Relaxed crystal structures

BaPO3F (Pnma), relaxed in r2SCAN:
{"group": "Pnma", "cell": {"a": 8.766, "b": 5.641, "c": 7.314}, "sites": [["Ba", "4c", 0.1745, 0.25, 0.1529], ["P", "4c", 0.0772, 0.25, 0.6901], ["F", "4c", 0.9039, 0.25, 0.6123], ["O", "4c", 0.1791, 0.25, 0.5256], ["O", "8d", 0.0832, 0.0259, 0.8033]]}

BaS2O6F2 (P-3m1), relaxed in r2SCAN:
{"group": "P-3m1", "cell": {"a": 6.391, "c": 5.145}, "sites": [["Ba", "1a", 0, 0, 0], ["S", "2d", "1/3", "2/3", 0.3309], ["O", "6i", 0.2067, 0.7933, 0.2668], ["F", "2d", "1/3", "2/3", 0.6386]]}
